Relaxed structures: Fm-3m AcH2(110) on Fm-3m LiF(100)

2 cells of AcH2(110) on 6 of LiF(100), with [001] along [011]; the film is strained by +0.8% and −5.0% in the plane and +1.5% along its normal. The learned potential PET-MAD placed the film on the substrate, for up to three pairs of terminations. DFT then relaxed up to 6 Å on each side of the interface, with the rest of the substrate held and the rest of the film rigid, and the same atoms of each slab alone.

The interface (12 Ac, 54 F, 24 H and 54 Li atoms), relaxed in r2SCAN+rVV10:
144
Lattice="5.6093 0 0 0 8.4139 0 0 0 43.2" pbc="T T F"
F 1.407 1.402 7.064
F 4.212 1.402 7.064
Li 0.002 2.803 7.146
Li 2.806 2.803 7.146
F 1.407 4.207 7.064
F 4.212 4.207 7.064
Li 0.002 5.607 7.146
Li 2.806 5.607 7.146
F 1.407 7.011 7.064
F 4.212 7.011 7.064
Li 0.002 8.412 7.146
Li 2.806 8.412 7.146
F 0.003 -0.001 9.091
F 2.807 -0.001 9.091
Li 1.407 1.404 9.08
Li 4.211 1.404 9.08
F 0.003 2.804 9.091
F 2.807 2.804 9.091
Li 1.407 4.209 9.08
Li 4.211 4.209 9.08
F 0.003 5.609 9.091
F 2.807 5.609 9.091
Li 1.407 7.013 9.08
Li 4.211 7.013 9.08
Li 0 0 11.08
Li 2.805 0 11.08
F 1.402 1.402 11.08
F 4.207 1.402 11.08
Li 0 2.805 11.08
Li 2.805 2.805 11.08
F 1.402 4.207 11.08
F 4.207 4.207 11.08
Li 0 5.609 11.08
Li 2.805 5.609 11.08
F 1.402 7.012 11.08
F 4.207 7.012 11.08
F 0 0 13.063
F 2.805 0 13.063
Li 1.402 1.402 13.063
Li 4.207 1.402 13.063
F 0 2.805 13.063
F 2.805 2.805 13.063
Li 1.402 4.207 13.063
Li 4.207 4.207 13.063
F 0 5.609 13.063
F 2.805 5.609 13.063
Li 1.402 7.012 13.063
Li 4.207 7.012 13.063
Li 0 0 15.046
Li 2.805 0 15.046
F 1.402 1.402 15.046
F 4.207 1.402 15.046
Li 0 2.805 15.046
Li 2.805 2.805 15.046
F 1.402 4.207 15.046
F 4.207 4.207 15.046
Li 0 5.609 15.046
Li 2.805 5.609 15.046
F 1.402 7.012 15.046
F 4.207 7.012 15.046
F 0 0 17.029
F 2.805 0 17.029
Li 1.402 1.402 17.029
Li 4.207 1.402 17.029
F 0 2.805 17.029
F 2.805 2.805 17.029
Li 1.402 4.207 17.029
Li 4.207 4.207 17.029
F 0 5.609 17.029
F 2.805 5.609 17.029
Li 1.402 7.012 17.029
Li 4.207 7.012 17.029
Li 0 0.001 19.026
Li 2.801 0.001 19.025
F 1.401 1.394 19.021
F 4.206 1.394 19.032
Li 0.001 2.79 19.019
Li 2.799 2.789 19.018
F 1.402 4.206 19.016
F 4.205 4.206 19.017
Li 0.002 5.623 19.017
Li 2.799 5.623 19.017
F 1.401 7.021 19.02
F 4.206 7.021 19.03
Li 1.404 1.371 21.047
F 0.011 2.788 21
F 2.788 2.788 21.006
Li 1.403 4.205 20.992
Li 4.198 4.205 20.954
F 0.01 5.626 20.993
F 2.788 5.626 21
Li 1.404 7.044 21.042
F 0.019 0 21.074
F 2.781 0 21.062
Li 4.198 1.36 21.066
Li 4.198 7.057 21.058
Li 2.863 2.863 22.947
Li 5.543 2.866 22.909
F 4.202 4.21 22.876
Li 2.862 5.556 22.929
Li 5.541 5.554 22.893
F 4.206 1.438 23.032
F 1.391 4.212 22.987
F 4.205 6.975 23.022
F 1.391 6.925 23.246
F 1.393 1.485 23.257
Li 5.52 8.409 23.288
Li 2.888 8.408 23.37
H 2.696 8.384 25.526
H 5.534 8.383 25.513
H 2.656 4.17 25.749
H 5.559 4.171 25.753
Ac 1.296 2.065 25.904
Ac 1.297 6.281 25.89
Ac 4.1 4.174 27.825
H 2.705 6.276 27.843
H 5.493 6.276 27.845
Ac 4.101 8.378 27.777
H 2.709 2.069 27.852
H 5.488 2.069 27.854
H 2.743 8.379 29.939
H 5.454 8.379 29.942
Ac 1.293 2.057 29.975
H 2.711 4.173 29.974
H 5.484 4.173 29.976
Ac 1.293 6.288 29.972
H 2.701 2.07 32.084
H 5.486 2.069 32.081
Ac 4.097 4.172 32.069
H 2.701 6.277 32.084
H 5.486 6.276 32.081
Ac 4.097 8.379 32.069
Ac 1.293 2.068 34.16
H 2.714 4.171 34.216
H 5.475 4.172 34.217
Ac 1.293 6.275 34.16
H 2.714 8.378 34.216
H 5.475 8.379 34.217
H 5.396 2.067 36.15
H 5.396 6.274 36.15
H 2.791 2.065 36.162
Ac 4.098 4.17 36.199
H 2.791 6.272 36.162
Ac 4.098 8.377 36.199

The strained slab of Fm-3m AcH2(110) alone (12 Ac and 24 H atoms), relaxed in r2SCAN+rVV10:
36
Lattice="5.6093 0 0 0 8.4139 0 0 0 24" pbc="T T F"
Ac 1.256 2.068 6.825
H 2.578 4.172 6.767
H 5.542 4.172 6.765
Ac 1.256 6.275 6.825
H 2.578 8.379 6.767
H 5.542 8.379 6.765
H 2.639 2.068 8.783
H 5.482 2.068 8.784
Ac 4.061 4.172 8.794
H 2.639 6.276 8.783
H 5.482 6.276 8.784
Ac 4.061 8.379 8.794
Ac 1.256 2.069 10.938
H 2.667 4.172 10.935
H 5.454 4.172 10.935
Ac 1.256 6.276 10.938
H 2.667 8.379 10.935
H 5.454 8.379 10.935
H 2.665 2.07 13.042
H 5.45 2.068 13.039
Ac 4.061 4.172 13.027
H 2.665 6.277 13.042
H 5.45 6.275 13.039
Ac 4.061 8.379 13.027
Ac 1.258 2.067 15.118
Ac 1.258 6.275 15.118
H 2.679 4.171 15.174
H 5.439 4.172 15.175
H 2.679 8.378 15.174
H 5.439 8.379 15.175
H 2.756 2.064 17.12
H 5.36 2.066 17.107
H 2.756 6.271 17.12
H 5.36 6.273 17.107
Ac 4.062 4.17 17.157
Ac 4.062 8.377 17.157
